Relaxed structures from a DFT study of Ni(iPr-amd)2 adsorbed on Ni/Si-terminated NiSi(111)

They can include metastable forms and reference structures, such as a clean host or a free molecule. Learned potentials proposed many of the starting structures, and made any amorphous part.

A slab (C16H34N4Ni57Si64, net moment 0.8 μB), relaxed in rev-vdW-DF2 with the first 68 atoms held:
175
Lattice="12.7812 0 0 -2.3901 12.0786 0 0 0 27.5" pbc="T T F"
Si 12.391 1.375 6
Si 5.402 4.395 6
Si 11.195 7.415 6
Si 4.207 10.434 6
Ni 7.761 0.351 6.214
Ni 0.773 3.371 6.214
Ni 6.566 6.391 6.214
Ni -0.422 9.41 6.214
Si 2.795 2.331 6.349
Si 8.588 5.351 6.349
Si 1.6 8.37 6.349
Si 7.393 11.39 6.349
Si 8.068 2.721 6.425
Si 1.08 5.741 6.425
Si 6.873 8.76 6.425
Si -0.115 11.78 6.425
Ni 10.09 1.681 6.56
Ni 3.102 4.701 6.56
Ni 8.895 7.721 6.56
Ni 1.907 10.74 6.56
Si 5.46 0.657 6.774
Si 11.253 3.677 6.774
Si 4.265 6.697 6.774
Si 10.058 9.716 6.774
Ni 4.741 2.824 7.511
Ni 10.534 5.844 7.511
Ni 3.546 8.863 7.511
Ni 9.339 11.883 7.511
Ni 1.213 1.257 7.78
Ni 7.007 4.277 7.78
Ni 0.018 7.296 7.78
Ni 5.811 10.316 7.78
Si 7.483 0.404 8.517
Si 0.494 3.424 8.517
Si 6.288 6.443 8.517
Si -0.701 9.463 8.517
Ni 8.646 2.4 8.731
Ni 1.658 5.42 8.731
Ni 7.451 8.439 8.731
Ni 0.463 11.459 8.731
Si 10.668 1.36 8.866
Si 3.16 1.75 8.942
Si 3.68 4.379 8.866
Si 8.953 4.77 8.942
Si 9.473 7.399 8.866
Si 1.965 7.789 8.942
Si 2.485 10.419 8.866
Si 7.758 10.809 8.942
Ni 5.182 0.71 9.077
Ni 10.975 3.73 9.077
Ni 3.987 6.749 9.077
Ni 9.78 9.769 9.077
Si 6.345 2.706 9.291
Si -0.643 5.725 9.291
Si 5.15 8.745 9.291
Si -1.838 11.765 9.291
Ni -0.167 1.853 10.028
Ni 5.627 4.873 10.028
Ni -1.362 7.892 10.028
Ni 4.432 10.912 10.028
Ni 9.087 0.286 10.296
Ni 2.099 3.305 10.296
Ni 7.892 6.325 10.296
Ni 0.903 9.345 10.296
Si 8.368 2.453 11.033
Si 1.38 5.472 11.033
Si 7.173 8.492 11.033
Si 0.185 11.512 11.033
Ni 3.727 1.428 11.226
Ni 9.502 4.469 11.246
Ni 2.552 7.448 11.214
Ni 8.32 10.482 11.211
Si 5.741 0.358 11.411
Si 11.521 3.392 11.414
Si 4.595 6.416 11.442
Si 10.333 9.425 11.415
Si 11.013 0.781 11.49
Ni 6.035 2.738 11.548
Si 4.024 3.819 11.461
Si 9.818 6.834 11.465
Si 2.836 9.819 11.493
Ni -0.931 5.772 11.566
Ni 4.861 8.763 11.553
Ni -2.134 11.801 11.574
Si 1.439 1.718 11.784
Si 7.203 4.759 11.819
Si 0.261 7.763 11.79
Si 6.027 10.787 11.788
Ni 7.677 0.917 12.55
Ni 0.696 3.905 12.508
Ni -0.491 9.943 12.521
Ni 6.426 6.966 12.837
Ni 1.744 11.388 12.842
Ni 9.943 2.366 12.866
Ni 2.984 5.373 12.883
Ni 8.746 8.378 12.886
Si 3.424 1.353 13.616
Si 9.188 4.432 13.614
Ni 10.354 6.498 13.65
Si 2.265 7.455 13.585
Si 8.016 10.461 13.571
Ni 11.536 0.475 13.711
Ni 4.514 3.482 13.678
Ni 3.314 9.587 13.737
Si 6.464 2.41 13.876
Si -0.495 5.368 13.915
Si 5.298 8.599 13.87
Si -1.712 11.388 13.945
Ni 1.061 1.596 13.983
Si 11.916 2.856 14.048
Ni 6.854 4.688 14.041
Ni -0.108 7.643 13.983
Si 10.734 8.867 14.002
Ni 5.643 10.816 13.989
Si 3.671 11.961 14.013
Si 2.297 3.503 14.139
Si 9.337 0.559 14.202
Si 4.805 5.783 14.271
Si 1.073 9.591 14.273
Si 8.188 6.616 14.404
H 7.365 9.093 15.687
H 8.219 2.001 15.968
N 4.612 5.935 16.163
H 2.627 7.824 16.161
H 1.96 5.534 16.275
N 8.435 6.772 16.25
H 5.259 7.892 16.286
H 9.807 8.404 16.364
H 4.544 1.484 16.495
H 10.892 4.715 16.515
Ni 6.372 4.981 16.453
C 7.806 9.121 16.69
C 8.975 5.602 16.807
H 10.959 6.447 16.847
H 8.242 10.123 16.829
C 3.919 4.894 16.883
C 4.614 7.248 16.91
C 8.881 8.056 16.875
H 2.893 1.944 16.961
C 7.957 2.126 17.03
N 8.161 4.588 16.951
H 6.864 2.21 17.095
H 1.995 3.94 17.08
C 2.433 4.946 17.075
C 10.445 5.52 17.125
C 3.255 7.935 17.053
H 3.416 9.016 17.194
N 4.775 4.047 17.345
C 3.895 1.715 17.353
H 9.729 3.242 17.422
H 6.995 8.993 17.422
H 8.28 1.219 17.562
C 8.646 3.353 17.601
H 2.696 7.561 17.924
H 3.819 0.815 17.982
H 2.188 5.429 18.037
C 4.474 2.867 18.177
H 10.643 5.288 18.183
H 6.276 6.663 18.21
C 5.265 7.096 18.285
C 9.161 7.941 18.381
H 5.462 2.541 18.539
H 10.083 7.408 18.631
H 5.341 8.085 18.762
H 9.253 8.959 18.788
H 4.662 6.452 18.946
H 8.318 7.452 18.894
C 8.403 3.487 19.11
H 2.583 3.357 19.194
H 7.328 3.623 19.308
C 3.642 3.188 19.424
H 8.935 4.353 19.529
H 8.743 2.581 19.633
H 4.036 4.074 19.945
H 3.699 2.336 20.117

A slab (C16H34N4Ni57Si64), relaxed in rev-vdW-DF2 with the first 68 atoms held:
175
Lattice="12.7812 0 0 -2.3901 12.0786 0 0 0 27.5" pbc="T T F"
Si 12.391 1.375 6
Si 5.402 4.395 6
Si 11.195 7.415 6
Si 4.207 10.434 6
Ni 7.761 0.351 6.214
Ni 0.773 3.371 6.214
Ni 6.566 6.391 6.214
Ni -0.422 9.41 6.214
Si 2.795 2.331 6.349
Si 8.588 5.351 6.349
Si 1.6 8.37 6.349
Si 7.393 11.39 6.349
Si 8.068 2.721 6.425
Si 1.08 5.741 6.425
Si 6.873 8.76 6.425
Si -0.115 11.78 6.425
Ni 10.09 1.681 6.56
Ni 3.102 4.701 6.56
Ni 8.895 7.721 6.56
Ni 1.907 10.74 6.56
Si 5.46 0.657 6.774
Si 11.253 3.677 6.774
Si 4.265 6.697 6.774
Si 10.058 9.716 6.774
Ni 4.741 2.824 7.511
Ni 10.534 5.844 7.511
Ni 3.546 8.863 7.511
Ni 9.339 11.883 7.511
Ni 1.213 1.257 7.78
Ni 7.007 4.277 7.78
Ni 0.018 7.296 7.78
Ni 5.811 10.316 7.78
Si 7.483 0.404 8.517
Si 0.494 3.424 8.517
Si 6.288 6.443 8.517
Si -0.701 9.463 8.517
Ni 8.646 2.4 8.731
Ni 1.658 5.42 8.731
Ni 7.451 8.439 8.731
Ni 0.463 11.459 8.731
Si 10.668 1.36 8.866
Si 3.16 1.75 8.942
Si 3.68 4.379 8.866
Si 8.953 4.77 8.942
Si 9.473 7.399 8.866
Si 1.965 7.789 8.942
Si 2.485 10.419 8.866
Si 7.758 10.809 8.942
Ni 5.182 0.71 9.077
Ni 10.975 3.73 9.077
Ni 3.987 6.749 9.077
Ni 9.78 9.769 9.077
Si 6.345 2.706 9.291
Si -0.643 5.725 9.291
Si 5.15 8.745 9.291
Si -1.838 11.765 9.291
Ni -0.167 1.853 10.028
Ni 5.627 4.873 10.028
Ni -1.362 7.892 10.028
Ni 4.432 10.912 10.028
Ni 9.087 0.286 10.296
Ni 2.099 3.305 10.296
Ni 7.892 6.325 10.296
Ni 0.903 9.345 10.296
Si 8.368 2.453 11.033
Si 1.38 5.472 11.033
Si 7.173 8.492 11.033
Si 0.185 11.512 11.033
Ni 3.75 1.406 11.235
Ni 9.517 4.445 11.223
Ni 2.534 7.482 11.271
Ni 8.291 10.512 11.277
Si 11.022 0.794 11.448
Si 11.54 3.394 11.406
Si 4.53 6.377 11.418
Si 10.3 9.418 11.422
Si 2.837 9.862 11.409
Si 5.774 0.357 11.469
Si 4.044 3.766 11.472
Si 9.811 6.819 11.495
Ni 4.844 8.754 11.527
Ni 6.069 2.711 11.586
Ni -0.944 5.76 11.569
Ni -2.133 11.798 11.567
Si 1.459 1.71 11.779
Si 7.232 4.745 11.773
Si 0.237 7.749 11.779
Si 5.996 10.794 11.838
Ni 0.721 3.881 12.509
Ni 6.478 6.929 12.533
Ni -0.518 9.92 12.494
Ni 7.689 0.934 12.658
Ni 9.965 2.346 12.838
Ni 2.939 5.279 12.847
Ni 8.72 8.382 12.884
Ni 1.75 11.346 12.864
Ni 11.509 0.419 13.647
Si 3.446 1.33 13.632
Si 9.158 4.35 13.623
Ni 3.269 9.343 13.568
Ni 4.512 3.436 13.708
Ni 10.289 6.456 13.711
Si 2.147 7.267 13.66
Si 7.922 10.454 13.662
Si 5.278 8.413 13.842
Si 6.502 2.432 13.938
Ni 6.816 4.692 13.95
Si -0.568 5.292 13.93
Si -1.739 11.35 13.915
Ni 1.073 1.544 13.96
Si 11.944 2.796 13.964
Si 4.864 5.851 13.996
Ni -0.192 7.564 13.969
Si 10.694 8.85 14.047
Si 1.059 9.458 14.131
Ni 5.571 10.711 14.051
Si 8.091 6.545 14.22
Si 9.338 0.655 14.326
Si 2.277 3.473 14.27
Si 3.358 11.491 14.433
Ni 7.172 0.823 15.377
H 7.104 8.669 16.025
H 0.475 11.448 16.044
N 9.321 0.96 16.122
H 5.213 3.389 16.242
H 12.017 0.454 16.277
N 3.242 11.472 16.275
H 10.862 3.086 16.367
H 4.639 1.175 16.506
H 7.516 11.122 16.586
C 8.939 2.213 16.669
N 7.657 2.378 16.748
H 1.729 9.371 16.704
H 7.507 4.477 16.756
N 4.95 9.997 16.877
C 3.689 10.251 16.872
C 4.632 0.21 17.04
H 9.643 4.229 17.004
H 4.874 7.882 16.973
C 0.784 11.805 17.039
C 10.023 0.027 17.067
C 10.006 3.193 17.053
C 6.913 8.521 17.099
C 11.518 0.302 17.244
C 5.576 3.672 17.238
H 2.524 0.579 17.289
C 7.098 3.625 17.335
H 2.968 8.268 17.334
H 5.234 4.703 17.422
H 7.227 7.5 17.365
C 5.436 8.721 17.435
C 2.611 9.307 17.355
H 7.547 9.226 17.659
H 9.596 11.51 17.732
H 0.594 11.01 17.774
H 11.71 1.182 17.876
H 5.111 3.021 17.989
H 10.383 3.004 18.071
H 5.857 11.831 18.291
H 2.289 9.535 18.382
C 6.921 12.068 18.416
C 5.134 0.445 18.465
H 6.145 0.875 18.458
C 7.488 3.768 18.814
H 9.41 0.947 18.952
H 4.458 1.132 18.995
H 8.565 3.884 18.98
C 5.257 8.659 18.959
H 7.381 11.294 19.048
H 2.771 11.585 19.04
H 6.989 4.656 19.23
H 5.69 7.723 19.345
H 4.206 8.697 19.27
H 7.141 2.891 19.381
H 5.785 9.499 19.434

A slab (C16H34N4Ni57Si64), relaxed in rev-vdW-DF2 with the first 68 atoms held:
175
Lattice="12.7812 0 0 -2.3901 12.0786 0 0 0 27.5" pbc="T T F"
Si 12.391 1.375 6
Si 5.402 4.395 6
Si 11.195 7.415 6
Si 4.207 10.434 6
Ni 7.761 0.351 6.214
Ni 0.773 3.371 6.214
Ni 6.566 6.391 6.214
Ni -0.422 9.41 6.214
Si 2.795 2.331 6.349
Si 8.588 5.351 6.349
Si 1.6 8.37 6.349
Si 7.393 11.39 6.349
Si 8.068 2.721 6.425
Si 1.08 5.741 6.425
Si 6.873 8.76 6.425
Si -0.115 11.78 6.425
Ni 10.09 1.681 6.56
Ni 3.102 4.701 6.56
Ni 8.895 7.721 6.56
Ni 1.907 10.74 6.56
Si 5.46 0.657 6.774
Si 11.253 3.677 6.774
Si 4.265 6.697 6.774
Si 10.058 9.716 6.774
Ni 4.741 2.824 7.511
Ni 10.534 5.844 7.511
Ni 3.546 8.863 7.511
Ni 9.339 11.883 7.511
Ni 1.213 1.257 7.78
Ni 7.007 4.277 7.78
Ni 0.018 7.296 7.78
Ni 5.811 10.316 7.78
Si 7.483 0.404 8.517
Si 0.494 3.424 8.517
Si 6.288 6.443 8.517
Si -0.701 9.463 8.517
Ni 8.646 2.4 8.731
Ni 1.658 5.42 8.731
Ni 7.451 8.439 8.731
Ni 0.463 11.459 8.731
Si 10.668 1.36 8.866
Si 3.16 1.75 8.942
Si 3.68 4.379 8.866
Si 8.953 4.77 8.942
Si 9.473 7.399 8.866
Si 1.965 7.789 8.942
Si 2.485 10.419 8.866
Si 7.758 10.809 8.942
Ni 5.182 0.71 9.077
Ni 10.975 3.73 9.077
Ni 3.987 6.749 9.077
Ni 9.78 9.769 9.077
Si 6.345 2.706 9.291
Si -0.643 5.725 9.291
Si 5.15 8.745 9.291
Si -1.838 11.765 9.291
Ni -0.167 1.853 10.028
Ni 5.627 4.873 10.028
Ni -1.362 7.892 10.028
Ni 4.432 10.912 10.028
Ni 9.087 0.286 10.296
Ni 2.099 3.305 10.296
Ni 7.892 6.325 10.296
Ni 0.903 9.345 10.296
Si 8.368 2.453 11.033
Si 1.38 5.472 11.033
Si 7.173 8.492 11.033
Si 0.185 11.512 11.033
Ni 3.727 1.424 11.224
Ni 9.501 4.465 11.234
Ni 2.566 7.457 11.231
Ni 8.331 10.479 11.204
Si 5.734 0.357 11.398
Si 11.516 3.383 11.419
Si 10.335 9.424 11.406
Si 11.007 0.771 11.505
Si 4.042 3.797 11.455
Si 4.62 6.439 11.454
Si 9.818 6.829 11.466
Si 2.851 9.807 11.474
Ni 6.052 2.731 11.558
Ni -0.935 5.767 11.566
Ni 4.887 8.778 11.57
Ni -2.135 11.801 11.568
Si 1.44 1.716 11.787
Si 7.192 4.776 11.808
Si 0.274 7.754 11.779
Si 6.048 10.777 11.77
Ni 7.688 0.874 12.51
Ni 0.688 3.897 12.526
Ni -0.485 9.937 12.515
Ni 2.934 5.31 12.816
Ni 1.745 11.363 12.826
Ni 9.924 2.342 12.871
Ni 6.4 7.063 12.912
Ni 8.741 8.375 12.88
Si 3.408 1.321 13.626
Si 9.167 4.433 13.582
Si 2.309 7.41 13.618
Si 8 10.452 13.589
Ni 11.492 0.467 13.733
Ni 4.532 3.425 13.675
Ni 10.324 6.499 13.662
Ni 3.324 9.542 13.709
Si 6.529 2.365 13.878
Si -0.552 5.345 13.915
Si 10.744 8.858 13.937
Ni 5.642 10.683 13.941
Si -1.754 11.385 13.929
Ni 1.05 1.589 13.981
Si 11.895 2.832 14.026
Ni 6.851 4.652 14.016
Si 4.797 5.782 14.011
Ni -0.105 7.623 13.963
Si 3.698 11.907 13.96
Si 2.311 3.49 14.183
Si 1.098 9.556 14.239
Si 9.258 0.523 14.289
Si 8.147 6.606 14.435
Si 5.144 8.46 14.479
H 8.653 9.121 15.801
Ni 5.532 5.51 16.037
H 1.433 5.941 16.021
H 5.286 2.721 16.311
H 9.459 3.573 16.299
N 8.352 6.566 16.271
N 4.9 8.422 16.29
H 10.391 7.209 16.409
H 6.435 9.753 16.553
H 4.224 11.087 16.611
H 10.39 5.039 16.651
C 8.244 5.259 16.768
N 4.012 6.34 16.806
C 9.094 8.884 16.779
N 7.048 4.72 16.907
C 9.426 7.399 16.92
C 3.913 7.641 16.889
H 10.012 9.483 16.886
H 3.372 4.415 16.985
H 1.113 4.5 17.007
C 9.513 4.46 16.959
C 1.56 5.507 17.024
H 2.501 9.24 17.012
H 7.741 2.72 17.089
C 5.566 9.44 17.156
C 5.615 2.71 17.358
C 3.043 5.378 17.406
C 6.975 3.376 17.545
C 4.787 10.726 17.482
C 2.797 8.36 17.6
H 8.388 9.2 17.556
H 5.68 1.659 17.682
H 0.971 6.108 17.734
H 1.92 7.728 17.738
H 5.511 11.513 17.752
H 4.849 3.205 17.972
H 9.671 4.084 17.978
H 6.628 7.85 18.19
H 4.096 10.603 18.328
C 9.593 7.104 18.417
C 6.068 8.764 18.435
H 10.086 6.15 18.633
H 3.12 8.711 18.592
C 3.245 5.322 18.922
H 8.619 7.12 18.929
H 10.215 7.899 18.855
H 6.718 9.448 19.002
C 7.237 3.514 19.053
H 5.232 8.487 19.096
H 4.309 5.206 19.172
H 8.203 3.977 19.29
H 2.691 4.468 19.341
H 2.874 6.237 19.408
H 7.205 2.522 19.528
H 6.449 4.135 19.505

A slab (C16H34N4Ni57Si64), relaxed in rev-vdW-DF2 with the first 68 atoms held:
175
Lattice="12.7812 0 0 -2.3901 12.0786 0 0 0 27.5" pbc="T T F"
Si 12.391 1.375 6
Si 5.402 4.395 6
Si 11.195 7.415 6
Si 4.207 10.434 6
Ni 7.761 0.351 6.214
Ni 0.773 3.371 6.214
Ni 6.566 6.391 6.214
Ni -0.422 9.41 6.214
Si 2.795 2.331 6.349
Si 8.588 5.351 6.349
Si 1.6 8.37 6.349
Si 7.393 11.39 6.349
Si 8.068 2.721 6.425
Si 1.08 5.741 6.425
Si 6.873 8.76 6.425
Si -0.115 11.78 6.425
Ni 10.09 1.681 6.56
Ni 3.102 4.701 6.56
Ni 8.895 7.721 6.56
Ni 1.907 10.74 6.56
Si 5.46 0.657 6.774
Si 11.253 3.677 6.774
Si 4.265 6.697 6.774
Si 10.058 9.716 6.774
Ni 4.741 2.824 7.511
Ni 10.534 5.844 7.511
Ni 3.546 8.863 7.511
Ni 9.339 11.883 7.511
Ni 1.213 1.257 7.78
Ni 7.007 4.277 7.78
Ni 0.018 7.296 7.78
Ni 5.811 10.316 7.78
Si 7.483 0.404 8.517
Si 0.494 3.424 8.517
Si 6.288 6.443 8.517
Si -0.701 9.463 8.517
Ni 8.646 2.4 8.731
Ni 1.658 5.42 8.731
Ni 7.451 8.439 8.731
Ni 0.463 11.459 8.731
Si 10.668 1.36 8.866
Si 3.16 1.75 8.942
Si 3.68 4.379 8.866
Si 8.953 4.77 8.942
Si 9.473 7.399 8.866
Si 1.965 7.789 8.942
Si 2.485 10.419 8.866
Si 7.758 10.809 8.942
Ni 5.182 0.71 9.077
Ni 10.975 3.73 9.077
Ni 3.987 6.749 9.077
Ni 9.78 9.769 9.077
Si 6.345 2.706 9.291
Si -0.643 5.725 9.291
Si 5.15 8.745 9.291
Si -1.838 11.765 9.291
Ni -0.167 1.853 10.028
Ni 5.627 4.873 10.028
Ni -1.362 7.892 10.028
Ni 4.432 10.912 10.028
Ni 9.087 0.286 10.296
Ni 2.099 3.305 10.296
Ni 7.892 6.325 10.296
Ni 0.903 9.345 10.296
Si 8.368 2.453 11.033
Si 1.38 5.472 11.033
Si 7.173 8.492 11.033
Si 0.185 11.512 11.033
Ni 3.739 1.429 11.215
Ni 9.527 4.421 11.207
Ni 2.518 7.464 11.225
Ni 8.328 10.525 11.287
Si 5.779 0.384 11.41
Si 11 0.842 11.439
Si 4.538 6.403 11.407
Si 10.348 9.429 11.41
Si 11.528 3.366 11.461
Si 4.038 3.797 11.481
Ni -0.946 5.737 11.541
Si 9.829 6.793 11.485
Si 2.836 9.831 11.471
Ni 6.068 2.743 11.592
Ni 4.854 8.77 11.569
Ni -2.127 11.813 11.582
Si 1.444 1.736 11.786
Si 7.238 4.743 11.784
Si 0.222 7.774 11.802
Si 6.009 10.789 11.757
Ni 6.488 6.92 12.525
Ni 0.633 3.942 12.645
Ni -0.498 9.979 12.567
Ni 7.71 0.906 12.664
Ni 2.956 5.378 12.845
Ni 8.732 8.336 12.828
Ni 1.745 11.385 12.821
Ni 9.991 2.356 13.01
Ni 11.425 0.278 13.566
Si 3.43 1.353 13.591
Si 9.239 4.446 13.561
Si 2.196 7.422 13.628
Si 7.875 10.317 13.599
Ni 4.536 3.487 13.718
Ni 10.335 6.523 13.728
Ni 3.305 9.507 13.701
Si -0.413 5.568 13.829
Si 5.22 8.352 13.949
Ni 5.599 10.621 13.927
Si 3.678 11.877 13.939
Ni 1.027 1.64 13.974
Si 6.492 2.398 13.96
Ni 6.855 4.66 13.971
Si 4.913 5.868 14.019
Ni -0.132 7.776 14.011
Si 10.673 8.891 13.982
Si -1.77 11.396 13.967
Si 2.33 3.512 14.098
Si 8.079 6.577 14.262
Si 1.119 9.641 14.267
Si 9.328 0.497 14.354
Si 11.767 2.605 14.489
Ni 12.462 0.549 15.717
H 9.3 3.664 15.792
H 0.212 12.028 16.008
N 9.198 0.318 16.145
H 8.879 8.694 16.219
N 11.83 3.229 16.267
H 11.389 5.316 16.314
H 8.107 2.033 16.44
H 4.125 11.931 16.457
H 2.146 4.027 16.617
H 9.101 5.231 16.6
C 9.572 4.241 16.685
N 8.858 11.401 16.713
C 0.298 2.987 16.847
H 0.75 5.103 16.798
C 7.559 11.406 16.801
N 0.718 1.744 16.912
C 11.08 4.396 16.852
H 6.662 9.476 16.867
H 10.67 10.473 16.881
C 8.252 1.099 17.004
H 2.773 2.228 17.017
C 2.601 0.108 17.096
C 1.191 4.166 17.159
C 9.314 8.887 17.211
C 6.842 0.524 17.264
H 6.119 1.354 17.316
H 10.232 8.283 17.283
C 9.696 10.365 17.386
H 3.639 0.009 17.45
C 2.075 1.492 17.46
C 6.762 10.353 17.53
H 9.132 3.736 17.551
H -0.383 11.392 17.569
H 5.747 10.699 17.733
H 8.613 8.522 17.973
H 9.948 1.813 18.181
H 1.449 4.276 18.22
H 4.392 12.055 18.218
C 8.931 1.427 18.338
C 11.322 4.595 18.359
H 7.224 10.031 18.469
H -0.496 5.047 18.615
H 10.539 5.267 18.74
H 8.341 2.174 18.89
H 11.229 3.637 18.895
C 9.896 10.75 18.854
H 10.16 11.813 18.937
H 8.996 0.531 18.973
C 2.087 1.651 18.988
H 1.661 2.603 19.325
H 10.705 10.148 19.295
H 3.122 1.59 19.355
H 8.986 10.577 19.448
H 1.514 0.84 19.459
